Relaxed structures: Fm-3m Pt(111) on P63/mmc NbSe2(0001)

19 cells of Pt(111) on 12 of NbSe2(0001), with [32-5] along [1-100]; the film is strained by −1.0% and −1.0% in the plane and +1.6% along its normal. The learned potential PET-MAD placed the film on the substrate, for up to three pairs of terminations. DFT then relaxed up to 6 Å on each side of the interface, with the rest of the substrate held and the rest of the film rigid, and the same atoms of each slab alone.

The interface (Nb24Pt114Se48), relaxed in r2SCAN+rVV10:
186
Lattice="0 12.0086 0 -10.3998 -6.0043 0 0 0 38.4" pbc="T T F"
Se -6.942 -4.002 7.473
Se -8.675 -1 7.473
Se -5.209 -1 7.473
Se -1.742 -1 7.473
Se -6.942 2.002 7.473
Se -3.475 2.002 7.473
Se -0.009 2.002 7.473
Se -8.675 5.004 7.473
Se -5.209 5.004 7.473
Se -1.742 5.004 7.473
Se -3.475 8.006 7.473
Se -0.009 8.006 7.473
Nb -8.672 -3 9.14
Nb -5.206 -3 9.14
Nb -6.939 0.002 9.14
Nb -3.472 0.002 9.14
Nb -0.006 0.002 9.14
Nb -8.672 3.004 9.14
Nb -5.206 3.004 9.14
Nb -1.739 3.004 9.14
Nb -6.939 6.006 9.14
Nb -3.472 6.006 9.14
Nb -0.006 6.006 9.14
Nb -1.739 9.008 9.14
Se -6.939 -3.998 10.79
Se -8.672 -0.996 10.79
Se -5.206 -0.995 10.79
Se -1.739 -0.995 10.79
Se -6.939 2.007 10.79
Se -3.472 2.007 10.79
Se -0.006 2.007 10.79
Se -8.672 5.009 10.79
Se -5.206 5.009 10.79
Se -1.739 5.009 10.79
Se -3.472 8.011 10.79
Se -0.006 8.011 10.79
Se -5.241 1.036 13.642
Se -3.465 9.947 13.65
Se -1.677 1.026 13.681
Se -10.343 -1.954 13.773
Se -6.986 -2.01 13.763
Se -8.748 1.024 13.793
Se -10.379 3.97 13.778
Se -6.968 4.04 13.769
Se -3.442 4.032 13.778
Se -5.213 6.94 13.788
Se -1.717 6.924 13.767
Se -8.619 7.019 13.768
Nb -3.48 -0.008 15.194
Nb -6.958 0.05 15.329
Nb -5.226 3.011 15.34
Nb -1.761 8.927 15.343
Nb -5.203 8.982 15.324
Nb -1.647 3.027 15.361
Nb -10.347 6.016 15.355
Nb -8.717 -3.036 15.468
Nb -8.617 2.996 15.464
Nb -6.959 5.997 15.5
Nb -3.443 6.041 15.465
Nb -0.022 5.987 15.519
Se -3.494 -1.946 16.884
Se -1.779 0.934 16.888
Se -5.128 0.982 16.89
Se -6.889 -1.922 16.983
Se -3.42 3.914 17.006
Se -0.097 9.993 17
Se -8.579 1.018 17.114
Se -6.834 3.967 17.114
Se -8.731 6.949 17.139
Se -5.221 7.102 17.093
Se -1.792 7.06 17.147
Se -0.002 3.927 17.166
Pt -3.629 -1.663 19.255
Pt -6.408 -1.401 19.329
Pt -2.016 0.646 19.258
Pt -4.825 0.881 19.258
Pt -3.199 3.15 19.343
Pt -0.861 10.109 19.34
Pt -7.567 1.18 19.425
Pt -5.948 3.441 19.433
Pt -9.638 6.331 19.448
Pt -2.518 7.822 19.446
Pt -5.277 8.081 19.418
Pt -0.392 2.853 19.466
Pt -8.031 -3.536 19.608
Pt -9.151 -1.018 19.614
Pt -10.228 1.535 19.627
Pt -8.603 3.754 19.609
Pt -1.496 5.329 19.641
Pt -4.228 5.623 19.618
Pt -6.953 5.954 19.673
Pt -2.189 -0.968 21.566
Pt -4.93 -0.692 21.558
Pt -3.322 1.545 21.57
Pt -0.593 1.252 21.694
Pt -6.048 1.816 21.663
Pt -3.813 8.819 21.667
Pt -6.553 -2.895 21.788
Pt -7.657 -0.397 21.796
Pt -1.708 3.75 21.834
Pt -4.425 4.044 21.809
Pt -9.877 4.731 21.8
Pt -1.093 8.534 21.815
Pt -9.346 -2.583 21.894
Pt -8.752 2.15 21.882
Pt -7.13 4.36 21.906
Pt -0.018 5.961 21.923
Pt -2.755 6.311 21.894
Pt -5.484 6.612 21.907
Pt -8.247 6.91 21.912
Pt -3.479 -0.051 23.94
Pt -5.103 -2.232 24.009
Pt -0.777 -0.367 24.021
Pt -6.176 0.254 24.012
Pt -1.869 2.131 24.032
Pt -4.561 2.443 24.017
Pt -2.398 9.472 24.027
Pt -9.543 -4.178 24.108
Pt -7.842 -1.949 24.105
Pt -8.93 0.568 24.119
Pt -7.275 2.76 24.1
Pt -10.053 3.122 24.108
Pt -0.218 4.36 24.127
Pt -2.948 4.683 24.116
Pt -5.658 4.998 24.131
Pt -8.419 5.307 24.13
Pt -1.296 6.932 24.126
Pt -4.025 7.267 24.103
Pt -6.767 7.55 24.129
Pt -8.041 -3.537 26.361
Pt -3.662 -1.641 26.361
Pt -6.399 -1.325 26.361
Pt -9.136 -1.009 26.361
Pt -2.02 0.571 26.361
Pt -4.757 0.887 26.361
Pt -7.494 1.203 26.361
Pt -10.23 1.519 26.361
Pt -0.378 2.783 26.361
Pt -3.115 3.099 26.361
Pt -5.852 3.415 26.361
Pt -8.588 3.731 26.361
Pt -1.473 5.311 26.361
Pt -4.21 5.627 26.361
Pt -6.946 5.943 26.361
Pt -9.683 6.259 26.361
Pt -2.567 7.839 26.361
Pt -5.304 8.155 26.361
Pt -0.925 10.052 26.361
Pt -6.58 -2.906 28.645
Pt -9.317 -2.59 28.645
Pt -2.201 -1.01 28.645
Pt -4.938 -0.694 28.645
Pt -7.675 -0.378 28.645
Pt -0.559 1.202 28.645
Pt -3.296 1.519 28.645
Pt -6.033 1.835 28.645
Pt -8.77 2.151 28.645
Pt -1.654 3.731 28.645
Pt -4.391 4.047 28.645
Pt -7.128 4.363 28.645
Pt -9.864 4.679 28.645
Pt -0.012 5.943 28.645
Pt -2.749 6.259 28.645
Pt -5.486 6.575 28.645
Pt -8.222 6.891 28.645
Pt -1.107 8.471 28.645
Pt -3.843 8.787 28.645
Pt -9.502 -4.167 30.969
Pt -5.123 -2.271 30.969
Pt -7.86 -1.955 30.969
Pt -0.744 -0.375 30.969
Pt -3.481 -0.059 30.969
Pt -6.218 0.257 30.969
Pt -8.954 0.573 30.969
Pt -1.839 2.153 30.969
Pt -4.576 2.469 30.969
Pt -7.312 2.785 30.969
Pt -10.049 3.101 30.969
Pt -0.197 4.365 30.969
Pt -2.933 4.681 30.969
Pt -5.67 4.997 30.969
Pt -8.407 5.313 30.969
Pt -1.292 6.893 30.969
Pt -4.028 7.209 30.969
Pt -6.765 7.525 30.969
Pt -2.386 9.421 30.969

The strained slab of Fm-3m Pt(111) alone (Pt114), relaxed in r2SCAN+rVV10:
114
Lattice="0 12.0086 0 -10.3998 -6.0043 0 0 0 25.6" pbc="T T F"
Pt -8.04 -3.496 7.053
Pt -3.663 -1.601 7.054
Pt -6.399 -1.284 7.053
Pt -9.136 -0.968 7.051
Pt -2.02 0.611 7.054
Pt -4.757 0.928 7.053
Pt -7.493 1.244 7.051
Pt -10.23 1.56 7.051
Pt -0.379 2.824 7.052
Pt -3.115 3.14 7.052
Pt -5.852 3.456 7.052
Pt -8.588 3.772 7.052
Pt -1.473 5.351 7.052
Pt -4.211 5.668 7.051
Pt -6.947 5.984 7.054
Pt -9.684 6.302 7.054
Pt -2.568 7.88 7.053
Pt -5.305 8.196 7.053
Pt -0.925 10.092 7.053
Pt -6.583 -2.88 9.376
Pt -9.32 -2.564 9.375
Pt -2.202 -0.986 9.377
Pt -4.939 -0.669 9.377
Pt -7.678 -0.352 9.376
Pt -0.56 1.227 9.374
Pt -3.298 1.543 9.376
Pt -6.035 1.859 9.377
Pt -8.771 2.175 9.376
Pt -1.656 3.756 9.375
Pt -4.393 4.072 9.376
Pt -7.129 4.387 9.376
Pt -9.866 4.703 9.376
Pt -0.016 5.969 9.376
Pt -2.752 6.284 9.375
Pt -5.488 6.6 9.377
Pt -8.223 6.916 9.376
Pt -1.108 8.494 9.377
Pt -3.846 8.812 9.376
Pt -9.502 -4.157 11.658
Pt -5.123 -2.261 11.659
Pt -7.859 -1.944 11.659
Pt -0.742 -0.365 11.658
Pt -3.479 -0.048 11.66
Pt -6.216 0.268 11.659
Pt -8.954 0.583 11.659
Pt -1.837 2.164 11.657
Pt -4.573 2.48 11.659
Pt -7.311 2.796 11.659
Pt -10.048 3.111 11.659
Pt -0.196 4.376 11.659
Pt -2.933 4.692 11.659
Pt -5.669 5.008 11.659
Pt -8.406 5.323 11.659
Pt -1.292 6.904 11.66
Pt -4.029 7.221 11.66
Pt -6.766 7.536 11.659
Pt -2.385 9.432 11.659
Pt -8.037 -3.529 13.941
Pt -3.659 -1.633 13.941
Pt -6.395 -1.317 13.941
Pt -9.132 -1.001 13.941
Pt -2.016 0.579 13.941
Pt -4.753 0.895 13.941
Pt -7.49 1.211 13.941
Pt -10.227 1.527 13.941
Pt -0.374 2.791 13.941
Pt -3.111 3.107 13.941
Pt -5.848 3.423 13.941
Pt -8.585 3.739 13.941
Pt -1.469 5.319 13.941
Pt -4.206 5.635 13.941
Pt -6.943 5.951 13.941
Pt -9.679 6.267 13.941
Pt -2.564 7.847 13.941
Pt -5.301 8.163 13.941
Pt -0.922 10.059 13.941
Pt -6.577 -2.898 16.226
Pt -9.313 -2.582 16.226
Pt -2.198 -1.002 16.226
Pt -4.934 -0.686 16.226
Pt -7.671 -0.37 16.226
Pt -0.556 1.21 16.226
Pt -3.292 1.526 16.226
Pt -6.029 1.842 16.226
Pt -8.766 2.158 16.226
Pt -1.65 3.738 16.226
Pt -4.387 4.054 16.226
Pt -7.124 4.37 16.226
Pt -9.861 4.686 16.226
Pt -0.008 5.95 16.226
Pt -2.745 6.267 16.226
Pt -5.482 6.583 16.226
Pt -8.219 6.899 16.226
Pt -1.103 8.479 16.226
Pt -3.84 8.795 16.226
Pt -9.498 -4.16 18.549
Pt -5.119 -2.264 18.549
Pt -7.856 -1.948 18.549
Pt -0.74 -0.367 18.549
Pt -3.477 -0.051 18.549
Pt -6.214 0.265 18.549
Pt -8.951 0.581 18.549
Pt -1.835 2.161 18.549
Pt -4.572 2.477 18.549
Pt -7.309 2.793 18.549
Pt -10.045 3.109 18.549
Pt -0.193 4.373 18.549
Pt -2.93 4.689 18.549
Pt -5.667 5.005 18.549
Pt -8.403 5.321 18.549
Pt -1.288 6.901 18.549
Pt -4.024 7.217 18.549
Pt -6.761 7.533 18.549
Pt -2.382 9.429 18.549
